Relaxed structures: Pn-3m SiC2N4(111) on Fm-3m ZrO2(111)

1 cell of SiC2N4(111) on 7 of ZrO2(111), with [1-10] along [2-31]; the film is strained by +1.2% and +1.2% in the plane and −2.7% along its normal. The learned potential PET-MAD placed the film on the substrate, for up to three pairs of terminations. DFT then relaxed up to 6 Å on each side of the interface, with the rest of the substrate held and the rest of the film rigid, and the same atoms of each slab alone.

The interface (20 C, 40 N, 98 O, 10 Si and 49 Zr atoms), relaxed in r2SCAN+rVV10:
217
Lattice="-1.7963 9.3339 0 -7.1852 -6.2226 0 0 0 50.4" pbc="T T F"
O -7.182 -4.148 6.544
O -5.386 -1.037 6.544
O -1.793 -1.037 6.544
O -7.182 2.074 6.544
O -3.59 2.074 6.544
O -5.386 5.186 6.544
O -1.793 5.186 6.544
Zr -5.391 -3.12 7.338
Zr -7.187 -0.008 7.338
Zr -3.594 -0.008 7.338
Zr -5.391 3.103 7.338
Zr -1.798 3.103 7.338
Zr -3.594 6.214 7.338
Zr -1.798 9.326 7.338
O -7.183 -2.076 8.078
O -3.591 -2.076 8.078
O -5.387 1.035 8.078
O -1.794 1.035 8.078
O -7.183 4.146 8.078
O -3.591 4.146 8.078
O -1.794 7.258 8.078
O -5.388 -3.113 9.486
O -7.184 -0.002 9.486
O -3.592 -0.002 9.486
O -5.388 3.109 9.486
O -1.796 3.109 9.486
O -3.592 6.221 9.486
O -1.796 9.332 9.486
Zr -7.19 -2.076 10.232
Zr -3.597 -2.076 10.232
Zr -5.393 1.035 10.232
Zr -1.801 1.035 10.232
Zr -7.19 4.146 10.232
Zr -3.597 4.146 10.232
Zr -1.801 7.257 10.232
O -7.184 -4.15 10.961
O -5.388 -1.039 10.961
O -1.796 -1.039 10.961
O -7.184 2.073 10.961
O -3.592 2.072 10.961
O -5.388 5.184 10.961
O -1.796 5.184 10.961
O -7.185 -2.074 12.43
O -3.593 -2.074 12.43
O -5.389 1.037 12.43
O -1.796 1.037 12.43
O -7.185 4.148 12.43
O -3.593 4.148 12.43
O -1.796 7.26 12.43
Zr -7.185 -4.148 13.164
Zr -5.389 -1.037 13.164
Zr -1.796 -1.037 13.164
Zr -7.185 2.074 13.164
Zr -3.593 2.074 13.164
Zr -5.389 5.186 13.164
Zr -1.796 5.186 13.164
O -5.389 -3.111 13.897
O -7.185 0 13.897
O -3.593 0 13.897
O 0 0 13.897
O -5.389 3.111 13.897
O -1.796 3.111 13.897
O -3.593 6.223 13.897
O -7.185 -4.148 15.364
O -5.389 -1.037 15.364
O -1.796 -1.037 15.364
O -7.185 2.074 15.364
O -3.593 2.074 15.364
O -5.389 5.186 15.364
O -1.796 5.186 15.364
Zr -5.389 -3.111 16.097
Zr -7.185 0 16.097
Zr -3.593 0 16.097
Zr 0 0 16.097
Zr -5.389 3.111 16.097
Zr -1.796 3.111 16.097
Zr -3.593 6.223 16.097
O -7.185 -2.074 16.831
O -3.593 -2.074 16.831
O -5.389 1.037 16.831
O -1.796 1.037 16.831
O -7.185 4.148 16.831
O -3.593 4.148 16.831
O -1.796 7.26 16.831
O -5.389 -3.111 18.297
O -7.185 0 18.297
O -3.593 0 18.297
O 0 0 18.297
O -5.389 3.111 18.297
O -1.796 3.111 18.297
O -3.593 6.223 18.297
Zr -7.185 -2.074 19.03
Zr -3.593 -2.074 19.03
Zr -5.389 1.037 19.03
Zr -1.796 1.037 19.03
Zr -7.185 4.148 19.03
Zr -3.593 4.148 19.03
Zr -1.796 7.26 19.03
O -7.185 -4.148 19.764
O -5.389 -1.037 19.764
O -1.796 -1.037 19.764
O -7.185 2.074 19.764
O -3.593 2.074 19.764
O -5.389 5.186 19.764
O -1.796 5.186 19.764
O -7.171 -2.121 21.179
O -5.341 1.098 21.193
O -1.85 7.295 21.199
O -3.589 -2.137 21.27
O -1.801 1.029 21.31
O -3.665 4.142 21.259
O -7.131 4.175 21.273
Zr -1.803 -1.047 21.949
Zr -1.742 5.246 21.93
Zr -7.196 -4.164 21.992
Zr -5.455 -1.023 21.95
Zr -7.148 2.043 21.975
Zr -3.59 2.07 22.016
Zr -5.374 5.168 21.982
O -7.172 0.021 22.473
O -1.765 3.252 22.647
O -3.716 -0.045 22.675
O -8.894 3.067 22.687
O -5.51 -3.073 22.8
O -3.535 6.221 22.759
O -5.364 2.996 22.879
O -1.833 -0.908 24.05
O -3.228 1.937 24.144
O -5.441 5.196 24.087
O -7.404 -4.29 24.181
O -5.528 -0.967 24.213
O -7.252 1.944 24.241
O -1.625 5.301 24.159
Zr -3.7 -0.035 24.787
Zr -1.75 3.337 24.752
Zr -3.627 6.281 24.847
Zr -1.778 9.213 24.819
Zr -5.433 -3.115 24.876
Zr -5.424 3.178 25.003
Zr -7.161 0.041 25.234
O -3.565 4.218 25.501
O -3.641 -2.096 25.57
O -5.221 1.178 25.586
O -7.19 4.138 25.62
O -7.177 -2.238 25.703
O -2.03 7.311 25.695
O -1.893 0.54 26.164
N -7.127 0.136 27.29
Si -2.044 0.518 27.776
N -5.011 3.311 27.822
C -4.106 2.496 28.016
C -7.033 -0.58 28.248
N -3.228 1.699 28.163
N -2.583 -0.972 28.373
C -2.851 -2.145 28.459
N -0.582 0.937 28.5
C -6.601 -5.019 28.646
N -4.893 6.009 28.553
N -5.455 -4.707 28.842
Si -5.574 4.506 28.939
N -6.936 -1.344 29.195
N -5.092 3.985 30.471
Si -6.932 -1.231 30.868
N -5.351 -1.069 31.432
N -7.843 0.083 31.414
N -7.592 -2.654 31.468
C -4.236 -0.698 31.684
C -0.639 2.411 31.682
C -5.131 3.972 31.679
C -1.54 7.078 31.684
N -3.127 -0.33 31.985
N -0.869 1.267 31.989
N -2.415 7.853 31.982
Si -1.54 -0.182 32.531
N -5.133 3.976 32.882
N -1.541 -0.187 34.206
Si -5.131 3.969 34.558
N -5.79 2.517 35.105
N -3.542 4.108 35.106
N -6.055 5.268 35.111
C -5.133 -3.293 35.413
C -1.538 -0.176 35.408
C -6.028 1.374 35.411
C -2.439 4.488 35.413
N -6.007 -2.518 35.711
N -6.258 0.23 35.718
N -1.331 4.855 35.714
Si -6.929 -1.219 36.26
N -1.541 -0.173 36.611
N -6.93 -1.224 37.935
Si -1.539 -0.179 38.287
N -2.197 -1.631 38.834
N -2.462 1.119 38.84
N -8.931 3.071 38.835
C -6.927 -1.213 39.137
C -3.337 1.893 39.142
C -7.828 3.451 39.142
C -4.232 6.559 39.14
N -4.197 2.673 39.43
N -6.709 3.833 39.37
N -4.465 5.409 39.399
Si -5.131 3.964 40.028
N -6.915 -1.211 40.343
N -5.11 3.859 41.667
Si -6.575 -1.338 41.936
N -4.981 -0.889 42.305
C -3.843 -0.564 42.271
Si -1.085 -0.345 42.301
N -2.698 -0.122 42.314
N -7.273 -5.285 42.405
C -7.066 -4.078 42.417
N -6.831 -2.917 42.495
N -2.281 7.486 42.505
C -1.317 6.744 42.624
N -7.658 -0.304 42.808
C -5.602 4.327 42.753
N -5.999 4.681 43.813

The strained slab of Pn-3m SiC2N4(111) alone (20 C, 40 N and 10 Si atoms), relaxed in r2SCAN+rVV10:
70
Lattice="-1.7963 9.3339 0 -7.1852 -6.2226 0 0 0 30.24" pbc="T T F"
N -4.21 3.572 7.194
C -3.459 2.652 7.327
N -2.558 1.832 7.408
N -5.66 0.915 7.53
N -6.973 4.034 7.609
N -0.295 0.226 7.685
Si -1.914 0.374 7.689
C -8.113 3.711 7.666
N -2.805 -0.968 7.813
C -3.065 -2.159 7.869
C -6.235 -0.036 7.938
N -5.162 6.029 7.898
Si -5.39 4.357 8.127
N -6.856 -1.081 8.372
N -5.174 3.955 9.715
Si -6.96 -1.189 10.027
N -7.626 -2.676 10.562
N -7.919 0.053 10.719
N -5.408 -1.069 10.753
C -4.284 -0.682 10.926
C -0.688 2.427 10.924
C -5.179 3.988 10.921
C -1.589 7.094 10.925
N -3.175 -0.315 11.227
N -0.917 1.282 11.23
N -2.463 7.868 11.223
Si -1.588 -0.167 11.772
N -5.182 3.991 12.123
N -1.589 -0.171 13.448
Si -5.18 3.985 13.8
N -5.838 2.533 14.347
N -3.591 4.123 14.348
N -6.103 5.283 14.352
C -1.587 -0.16 14.65
C -5.181 -3.277 14.654
C -6.076 1.389 14.653
C -2.488 4.503 14.655
N -6.056 -2.503 14.952
N -6.306 0.245 14.959
N -1.379 4.871 14.956
Si -6.977 -1.204 15.501
N -1.589 -0.157 15.852
N -6.978 -1.208 17.177
Si -1.587 -0.164 17.529
N -2.245 -1.615 18.076
N -2.51 1.135 18.081
N -1.794 9.309 18.077
C -6.976 -1.197 18.379
C -3.385 1.908 18.384
C -7.877 3.466 18.384
C -4.28 6.575 18.382
N -6.758 3.848 18.611
N -4.513 5.425 18.64
N -4.245 2.689 18.671
Si -5.179 3.979 19.269
N -6.963 -1.196 19.584
N -5.158 3.874 20.908
Si -6.624 -1.322 21.177
N -5.03 -0.874 21.547
C -3.891 -0.548 21.512
Si -1.133 -0.329 21.543
N -7.321 -5.27 21.646
N -2.746 -0.106 21.556
C -7.115 -4.062 21.659
N -6.88 -2.902 21.736
N -2.33 7.502 21.746
C -1.366 6.76 21.865
N -7.706 -0.288 22.05
C -5.65 4.342 21.994
N -6.048 4.697 23.054
